Relaxed structures: Ti3TaAl2C2

In Ti3TaAl2C2, one Ti atom in 12 (site 2 of 3) was replaced by Nb, Ag or Hf. All runs used one cell of 32 atoms, in which the atoms and the lattice relaxed.

Ti3TaAl2C2 (P3m1), relaxed in HSE06:
{"group": "P3m1", "cell": {"a": 3.043, "c": 13.761}, "sites": [["Al", "1a", 0, 0, 0.3399], ["Al", "1b", "1/3", "2/3", 0.8347], ["C", "1c", "2/3", "1/3", 0.0819], ["C", "1c", "2/3", "1/3", 0.5871], ["Ta", "1b", "1/3", "2/3", 0.1753], ["Ti", "1a", 0, 0, 0.0004], ["Ti", "1a", 0, 0, 0.6697], ["Ti", "1b", "1/3", "2/3", 0.5036]]}

Ti3TaAl2C2 (P3m1), relaxed in HSEsol:
{"group": "P3m1", "cell": {"a": 3.025, "c": 13.686}, "sites": [["Al", "1a", 0, 0, 0.3401], ["Al", "1b", "1/3", "2/3", 0.8347], ["C", "1c", "2/3", "1/3", 0.0818], ["C", "1c", "2/3", "1/3", 0.5871], ["Ta", "1b", "1/3", "2/3", 0.1753], ["Ti", "1a", 0, 0, 0.0003], ["Ti", "1a", 0, 0, 0.6697], ["Ti", "1b", "1/3", "2/3", 0.5036]]}

Nb substituting for Ti (site 2 of 3) in Ti3TaAl2C2 (P3m1), 1 in 12, relaxed in r2SCAN:
{"group": "P3m1", "cell": {"a": 6.116, "c": 13.793}, "sites": [["Al", "1a", 0, 0, 0.6607], ["Al", "1c", "2/3", "1/3", 0.1646], ["Al", "3d", 0.0003, 0.5001, 0.6609], ["Al", "3d", 0.1689, 0.3377, 0.1643], ["C", "1b", "1/3", "2/3", 0.4134], ["C", "1b", "1/3", "2/3", 0.9173], ["C", "3d", 0.3331, 0.1666, 0.9173], ["C", "3d", 0.3354, 0.1677, 0.4143], ["Nb", "1a", 0, 0, 0.3271], ["Ta", "1c", "2/3", "1/3", 0.8246], ["Ta", "3d", 0.1666, 0.3332, 0.8246], ["Ti", "1a", 0, 0, 0.0003], ["Ti", "1c", "2/3", "1/3", 0.4974], ["Ti", "3d", 0.0001, 0.5, 0.9998], ["Ti", "3d", 0.0002, 0.5001, 0.3295], ["Ti", "3d", 0.1671, 0.3342, 0.4977]]}

Nb substituting for Ti (site 2 of 3) in Ti3TaAl2C2 (P3m1), 1 in 12, relaxed in PBEsol:
{"group": "P3m1", "cell": {"a": 6.086, "c": 13.713}, "sites": [["Al", "1a", 0, 0, 0.6602], ["Al", "1c", "2/3", "1/3", 0.1647], ["Al", "3d", 0.0003, 0.5001, 0.6604], ["Al", "3d", 0.1687, 0.3373, 0.1643], ["C", "1b", "1/3", "2/3", 0.4133], ["C", "1b", "1/3", "2/3", 0.9174], ["C", "3d", 0.3332, 0.1666, 0.9174], ["C", "3d", 0.3355, 0.1678, 0.4142], ["Nb", "1a", 0, 0, 0.3273], ["Ta", "1c", "2/3", "1/3", 0.825], ["Ta", "3d", 0.1666, 0.3332, 0.825], ["Ti", "1a", 0, 0, 0.0003], ["Ti", "1c", "2/3", "1/3", 0.4971], ["Ti", "3d", 0.0001, 0.5, 0.9999], ["Ti", "3d", 0.0002, 0.5001, 0.3297], ["Ti", "3d", 0.1671, 0.3342, 0.4973]]}

Nb substituting for Ti (site 2 of 3) in Ti3TaAl2C2 (P3m1), 1 in 12, relaxed in HSE06:
{"group": "P3m1", "cell": {"a": 6.095, "c": 13.752}, "sites": [["Al", "1a", 0, 0, 0.6604], ["Al", "1c", "2/3", "1/3", 0.1646], ["Al", "3d", 0.0003, 0.5002, 0.6605], ["Al", "3d", 0.1688, 0.3377, 0.1644], ["C", "1b", "1/3", "2/3", 0.4131], ["C", "1b", "1/3", "2/3", 0.9181], ["C", "3d", 0.3332, 0.1666, 0.9181], ["C", "3d", 0.3359, 0.1679, 0.4141], ["Nb", "1a", 0, 0, 0.3274], ["Ta", "1c", "2/3", "1/3", 0.8248], ["Ta", "3d", 0.1666, 0.3332, 0.8247], ["Ti", "1a", 0, 0, 0.9999], ["Ti", "1c", "2/3", "1/3", 0.4968], ["Ti", "3d", 0.0001, 0.5001, 0.9997], ["Ti", "3d", 0.1669, 0.3339, 0.497], ["Ti", "3d", 0.5001, 0.0002, 0.3297]]}

Nb substituting for Ti (site 2 of 3) in Ti3TaAl2C2 (P3m1), 1 in 12, relaxed in HSEsol:
{"group": "P3m1", "cell": {"a": 6.059, "c": 13.677}, "sites": [["Al", "1a", 0, 0, 0.6602], ["Al", "1c", "2/3", "1/3", 0.1647], ["Al", "3d", 0.0003, 0.5002, 0.6604], ["Al", "3d", 0.1689, 0.3378, 0.1644], ["C", "1b", "1/3", "2/3", 0.4131], ["C", "1b", "1/3", "2/3", 0.9182], ["C", "3d", 0.3332, 0.1666, 0.9183], ["C", "3d", 0.336, 0.168, 0.4142], ["Nb", "1a", 0, 0, 0.3272], ["Ta", "1c", "2/3", "1/3", 0.8248], ["Ta", "3d", 0.1666, 0.3333, 0.8247], ["Ti", "1a", 0, 0, 0.0001], ["Ti", "1c", "2/3", "1/3", 0.4968], ["Ti", "3d", 0.0001, 0.5, 0.9998], ["Ti", "3d", 0.167, 0.3339, 0.497], ["Ti", "3d", 0.5001, 0.0002, 0.3297]]}

Ag substituting for Ti (site 2 of 3) in Ti3TaAl2C2 (P3m1), 1 in 12, relaxed in r2SCAN:
{"group": "P3m1", "cell": {"a": 6.114, "c": 13.85}, "sites": [["Ag", "1a", 0, 0, 0.3036], ["Al", "1a", 0, 0, 0.6604], ["Al", "1c", "2/3", "1/3", 0.1649], ["Al", "3d", 0.0042, 0.5021, 0.6618], ["Al", "3d", 0.1729, 0.3458, 0.163], ["C", "1b", "1/3", "2/3", 0.4133], ["C", "1b", "1/3", "2/3", 0.917], ["C", "3d", 0.3339, 0.167, 0.9168], ["C", "3d", 0.3478, 0.1739, 0.4195], ["Ta", "1c", "2/3", "1/3", 0.8244], ["Ta", "3d", 0.1669, 0.3338, 0.8251], ["Ti", "1a", 0, 0, 0.9985], ["Ti", "1c", "2/3", "1/3", 0.5032], ["Ti", "3d", 0.164, 0.328, 0.4961], ["Ti", "3d", 0.5004, 0.0008, 0.9997], ["Ti", "3d", 0.5017, 0.0033, 0.3329]]}

Ag substituting for Ti (site 2 of 3) in Ti3TaAl2C2 (P3m1), 1 in 12, relaxed in PBEsol:
{"group": "P3m1", "cell": {"a": 6.082, "c": 13.757}, "sites": [["Ag", "1a", 0, 0, 0.3076], ["Al", "1a", 0, 0, 0.6596], ["Al", "1c", "2/3", "1/3", 0.1654], ["Al", "3d", 0.0036, 0.5018, 0.661], ["Al", "3d", 0.1719, 0.3438, 0.1632], ["C", "1b", "1/3", "2/3", 0.4134], ["C", "1b", "1/3", "2/3", 0.9174], ["C", "3d", 0.334, 0.167, 0.917], ["C", "3d", 0.3468, 0.1734, 0.4186], ["Ta", "1c", "2/3", "1/3", 0.8247], ["Ta", "3d", 0.1669, 0.3339, 0.8254], ["Ti", "1a", 0, 0, 0.9987], ["Ti", "1c", "2/3", "1/3", 0.5025], ["Ti", "3d", 0.1643, 0.3286, 0.4959], ["Ti", "3d", 0.5005, 0.0011, 0], ["Ti", "3d", 0.5013, 0.0026, 0.3326]]}

Ag substituting for Ti (site 2 of 3) in Ti3TaAl2C2 (P3m1), 1 in 12, relaxed in HSE06:
{"group": "P3m1", "cell": {"a": 6.098, "c": 13.822}, "sites": [["Ag", "1a", 0, 0, 0.3038], ["Al", "1a", 0, 0, 0.66], ["Al", "1c", "2/3", "1/3", 0.165], ["Al", "3d", 0.0044, 0.5022, 0.6616], ["Al", "3d", 0.1734, 0.3469, 0.1632], ["C", "1b", "1/3", "2/3", 0.4132], ["C", "1b", "1/3", "2/3", 0.9177], ["C", "3d", 0.3339, 0.167, 0.9174], ["C", "3d", 0.3489, 0.1744, 0.4197], ["Ta", "1c", "2/3", "1/3", 0.8245], ["Ta", "3d", 0.167, 0.3339, 0.8252], ["Ti", "1a", 0, 0, 0.998], ["Ti", "1c", "2/3", "1/3", 0.5031], ["Ti", "3d", 0.1639, 0.3278, 0.4953], ["Ti", "3d", 0.5004, 0.0008, 0.9992], ["Ti", "3d", 0.5019, 0.0037, 0.3334]]}

Ag substituting for Ti (site 2 of 3) in Ti3TaAl2C2 (P3m1), 1 in 12, relaxed in HSEsol:
{"group": "P3m1", "cell": {"a": 6.06, "c": 13.737}, "sites": [["Ag", "1a", 0, 0, 0.3053], ["Al", "1a", 0, 0, 0.6597], ["Al", "1c", "2/3", "1/3", 0.1651], ["Al", "3d", 0.0041, 0.502, 0.6612], ["Al", "3d", 0.1726, 0.3453, 0.1634], ["C", "1b", "1/3", "2/3", 0.4131], ["C", "1b", "1/3", "2/3", 0.9179], ["C", "3d", 0.334, 0.167, 0.9176], ["C", "3d", 0.3484, 0.1742, 0.4193], ["Ta", "1c", "2/3", "1/3", 0.8245], ["Ta", "3d", 0.167, 0.334, 0.8252], ["Ti", "1a", 0, 0, 0.9982], ["Ti", "1c", "2/3", "1/3", 0.5028], ["Ti", "3d", 0.1639, 0.3279, 0.4952], ["Ti", "3d", 0.5004, 0.0009, 0.9995], ["Ti", "3d", 0.5017, 0.0035, 0.3331]]}

Hf substituting for Ti (site 2 of 3) in Ti3TaAl2C2 (P3m1), 1 in 12, relaxed in r2SCAN:
{"group": "P3m1", "cell": {"a": 6.135, "c": 13.839}, "sites": [["Al", "1a", 0, 0, 0.6609], ["Al", "1c", "2/3", "1/3", 0.1658], ["Al", "3d", 0.0006, 0.5003, 0.6612], ["Al", "3d", 0.1732, 0.3464, 0.1618], ["C", "1b", "1/3", "2/3", 0.4146], ["C", "1b", "1/3", "2/3", 0.9162], ["C", "3d", 0.3329, 0.1664, 0.9167], ["C", "3d", 0.3379, 0.1689, 0.4159], ["Hf", "1a", 0, 0, 0.3234], ["Ta", "1c", "2/3", "1/3", 0.8244], ["Ta", "3d", 0.1665, 0.333, 0.8245], ["Ti", "1a", 0, 0, 0.9998], ["Ti", "1c", "2/3", "1/3", 0.4992], ["Ti", "3d", 0.0001, 0.5001, 0.9984], ["Ti", "3d", 0.0005, 0.5002, 0.3317], ["Ti", "3d", 0.167, 0.334, 0.4984]]}

Hf substituting for Ti (site 2 of 3) in Ti3TaAl2C2 (P3m1), 1 in 12, relaxed in PBEsol:
{"group": "P3m1", "cell": {"a": 6.104, "c": 13.765}, "sites": [["Al", "1a", 0, 0, 0.6604], ["Al", "1c", "2/3", "1/3", 0.166], ["Al", "3d", 0.0007, 0.5004, 0.6607], ["Al", "3d", 0.1728, 0.3456, 0.1618], ["C", "1b", "1/3", "2/3", 0.4146], ["C", "1b", "1/3", "2/3", 0.9163], ["C", "3d", 0.3329, 0.1664, 0.9167], ["C", "3d", 0.3379, 0.169, 0.416], ["Hf", "1a", 0, 0, 0.3237], ["Ta", "1c", "2/3", "1/3", 0.8248], ["Ta", "3d", 0.1665, 0.333, 0.8249], ["Ti", "1a", 0, 0, 0.9995], ["Ti", "1c", "2/3", "1/3", 0.499], ["Ti", "3d", 0, 0.5, 0.9984], ["Ti", "3d", 0.0003, 0.5001, 0.332], ["Ti", "3d", 0.1671, 0.3341, 0.498]]}

Hf substituting for Ti (site 2 of 3) in Ti3TaAl2C2 (P3m1), 1 in 12, relaxed in HSE06:
{"group": "P3m1", "cell": {"a": 6.115, "c": 13.808}, "sites": [["Al", "1a", 0, 0, 0.6606], ["Al", "1c", "2/3", "1/3", 0.1661], ["Al", "3d", 0.0008, 0.5004, 0.661], ["Al", "3d", 0.1734, 0.3468, 0.1616], ["C", "1b", "1/3", "2/3", 0.4144], ["C", "1b", "1/3", "2/3", 0.917], ["C", "3d", 0.3328, 0.1664, 0.9174], ["C", "3d", 0.3387, 0.1694, 0.4161], ["Hf", "1a", 0, 0, 0.3232], ["Ta", "1c", "2/3", "1/3", 0.8246], ["Ta", "3d", 0.1665, 0.333, 0.8246], ["Ti", "1a", 0, 0, 0.9992], ["Ti", "1c", "2/3", "1/3", 0.4989], ["Ti", "3d", 0, 0.5, 0.3322], ["Ti", "3d", 0.0002, 0.5001, 0.9981], ["Ti", "3d", 0.1669, 0.3339, 0.4977]]}

Hf substituting for Ti (site 2 of 3) in Ti3TaAl2C2 (P3m1), 1 in 12, relaxed in HSEsol:
{"group": "P3m1", "cell": {"a": 6.078, "c": 13.734}, "sites": [["Al", "1a", 0, 0, 0.6604], ["Al", "1c", "2/3", "1/3", 0.1662], ["Al", "3d", 0.0008, 0.5004, 0.6608], ["Al", "3d", 0.1732, 0.3464, 0.1617], ["C", "1b", "1/3", "2/3", 0.4144], ["C", "1b", "1/3", "2/3", 0.9171], ["C", "3d", 0.3328, 0.1664, 0.9175], ["C", "3d", 0.3387, 0.1694, 0.4161], ["Hf", "1a", 0, 0, 0.3233], ["Ta", "1c", "2/3", "1/3", 0.8246], ["Ta", "3d", 0.1665, 0.3331, 0.8246], ["Ti", "1a", 0, 0, 0.9993], ["Ti", "1c", "2/3", "1/3", 0.499], ["Ti", "3d", 0.0002, 0.5001, 0.9982], ["Ti", "3d", 0.167, 0.3339, 0.4977], ["Ti", "3d", 0.5, 0, 0.3321]]}
